Relaxed point defects in HfZr3C4 (Pm-3m)

Each is one defect in a periodic cell, named by the atoms that it adds and removes. Nearby atoms may have rearranged, and its site needn't be the most stable one. Unless it was free, the lattice is the bulk crystal's, which may come from another functional.

Ta in place of one Hf atom (C32Hf7TaZr24), relaxed in r2SCAN:
64
Lattice="9.3877 0 0 0 9.3877 0 0 0 9.3877" pbc="T T T"
Ta 0.005 0.002 0.001
C 2.3 0.002 0.001
Hf 4.699 0.002 0.001
C 7.092 0.002 0.001
C 0.004 2.3 0.001
Zr 2.348 2.346 0.001
C 4.697 2.344 0.001
Zr 7.048 2.346 0.001
Hf 0.004 4.696 0.002
C 2.345 4.696 0.001
Hf 4.698 4.696 0.001
C 7.049 4.696 0.001
Zr 2.348 7.046 0.001
C 4.698 7.048 0.001
Zr 7.048 7.046 0.001
C 0.004 7.093 0.001
C 0.004 0.002 2.299
Zr 2.348 0.002 2.345
C 4.697 0.002 2.343
Zr 7.048 0.002 2.345
Zr 0.004 2.346 2.345
C 2.349 2.347 2.346
Zr 4.698 2.349 2.348
C 7.048 2.347 2.346
C 0.004 4.696 2.343
Zr 2.351 4.696 2.348
C 4.698 4.696 2.347
Zr 7.044 4.696 2.348
Zr 0.004 7.046 2.345
C 2.349 7.046 2.346
Zr 4.698 7.043 2.348
C 7.048 7.046 2.346
Hf 0.004 0.002 4.695
C 2.345 0.002 4.695
Hf 4.698 0.002 4.695
C 7.049 0.002 4.695
C 0.004 2.344 4.695
Zr 2.351 2.349 4.695
C 4.698 2.348 4.695
Zr 7.044 2.349 4.695
Hf 0.004 4.696 4.695
C 2.35 4.696 4.695
Hf 4.698 4.696 4.695
C 7.046 4.696 4.695
C 0.004 7.048 4.695
Zr 2.351 7.043 4.695
C 4.698 7.044 4.695
Zr 7.045 7.043 4.695
Zr 2.348 0.002 7.045
C 4.698 0.002 7.047
Zr 7.048 0.002 7.045
Zr 0.004 2.346 7.045
C 2.349 2.347 7.045
Zr 4.698 2.349 7.042
C 7.048 2.347 7.045
C 0.004 4.696 7.047
Zr 2.351 4.696 7.042
C 4.698 4.696 7.044
Zr 7.045 4.696 7.042
Zr 0.004 7.046 7.045
C 2.349 7.046 7.045
Zr 4.698 7.043 7.042
C 7.048 7.046 7.045
C 0.004 0.002 7.092

Ta in place of one Zr atom (C32Hf8TaZr23), relaxed in r2SCAN:
64
Lattice="9.3877 0 0 0 9.3877 0 0 0 9.3877" pbc="T T T"
Hf 0.004 0.007 0.006
C 2.347 0.006 0.005
Hf 4.698 0.003 0.002
C 7.049 0.006 0.005
Zr 2.346 2.349 0.007
C 4.698 2.349 0.007
Zr 7.05 2.349 0.007
Hf 0.004 4.691 0.006
C 2.348 4.693 0.005
Hf 4.698 4.695 0.002
C 7.049 4.693 0.005
C 0.004 7.043 0.007
Zr 2.35 7.043 0.002
C 4.698 7.043 0.003
Zr 7.045 7.043 0.002
C 0.004 2.349 0.062
Zr 2.346 0.008 2.348
C 4.698 0.007 2.348
Zr 7.05 0.008 2.348
C 0.004 0.062 2.348
Ta 0.004 2.349 2.348
C 2.288 2.349 2.348
Zr 4.698 2.349 2.348
C 7.107 2.349 2.348
C 0.004 4.635 2.348
Zr 2.346 4.691 2.348
C 4.698 4.691 2.348
Zr 7.05 4.691 2.348
Zr 0.004 7.043 2.348
C 2.345 7.043 2.348
Zr 4.698 7.043 2.348
C 7.05 7.043 2.348
C 0.004 2.349 4.635
Hf 0.004 0.007 4.691
C 2.347 0.006 4.692
Hf 4.698 0.003 4.695
C 7.049 0.006 4.692
Zr 2.346 2.349 4.69
C 4.698 2.349 4.69
Zr 7.05 2.349 4.69
Hf 0.004 4.691 4.691
C 2.348 4.693 4.692
Hf 4.698 4.695 4.695
C 7.049 4.693 4.692
C 0.004 7.043 4.69
Zr 2.35 7.043 4.695
C 4.698 7.043 4.694
Zr 7.045 7.043 4.695
C 0.004 0.007 7.042
Zr 2.35 0.003 7.042
C 4.698 0.004 7.042
Zr 7.045 0.003 7.042
Zr 0.004 2.349 7.042
C 2.345 2.349 7.042
Zr 4.698 2.349 7.042
C 7.05 2.349 7.042
C 0.004 4.691 7.042
Zr 2.35 4.695 7.042
C 4.698 4.695 7.042
Zr 7.045 4.695 7.042
Zr 0.004 7.043 7.042
C 2.35 7.043 7.042
Zr 4.697 7.043 7.042
C 7.046 7.043 7.042

Ta in place of one C atom (C31Hf8TaZr24), relaxed in r2SCAN:
64
Lattice="9.3877 0 0 0 9.3877 0 0 0 9.3877" pbc="T T T"
C 2.36 0.01 0.009
C 0.024 2.353 0.012
Hf 4.661 4.671 0.01
Zr 5.137 2.147 2.147
C 7.218 2.321 2.32
Zr 7.044 4.697 2.333
C 9.324 4.732 2.335
Zr 2.154 5.056 2.262
Zr 4.689 7.049 2.338
C 7.022 7.015 2.335
Zr 9.322 7.084 2.329
C 2.322 7.161 2.329
C 4.745 9.305 2.313
Zr 7.094 9.315 2.324
Zr 2.357 9.359 2.345
C 0.024 0.013 2.352
Zr 0.005 2.358 2.357
C 4.6 4.586 2.354
Ta 3.168 2.952 2.951
C 4.6 2.355 4.585
C 2.339 4.623 4.622
Hf 4.661 0.01 4.67
Zr 7.044 2.334 4.696
C 9.324 2.335 4.731
Hf 4.706 4.732 4.732
C 7.018 4.683 4.683
Hf 9.36 4.695 4.695
C 4.676 7.03 4.683
Zr 7.024 7.036 4.691
C 9.364 7.033 4.692
Zr 2.331 7.057 4.712
C 2.322 9.37 4.716
C 7.029 9.371 4.686
Hf 9.358 9.361 4.705
Zr 2.154 2.263 5.055
Zr 4.689 2.338 7.048
C 7.022 2.336 7.015
C 4.676 4.684 7.029
Zr 7.024 4.692 7.035
C 9.364 4.693 7.033
C 2.332 7.029 7.028
Zr 4.687 7.033 7.032
C 7.022 7.028 7.027
Zr 9.365 7.028 7.027
C 4.685 9.371 7.018
Zr 7.024 9.366 7.018
C 9.368 9.371 7.05
Zr 9.322 2.33 7.083
Zr 2.331 4.713 7.057
Zr 2.327 9.332 7.073
C 2.322 2.33 7.16
C 4.745 2.314 9.305
Zr 7.094 2.325 9.314
Zr 2.327 7.074 9.331
Hf 4.706 9.338 9.337
Zr 2.357 2.346 9.358
C 2.322 4.716 9.369
C 7.029 4.686 9.37
Hf 9.358 4.706 9.36
C 4.685 7.019 9.371
Zr 7.024 7.019 9.365
C 9.368 7.051 9.371
Hf 0.002 9.381 9.38
C 7.057 9.364 9.363
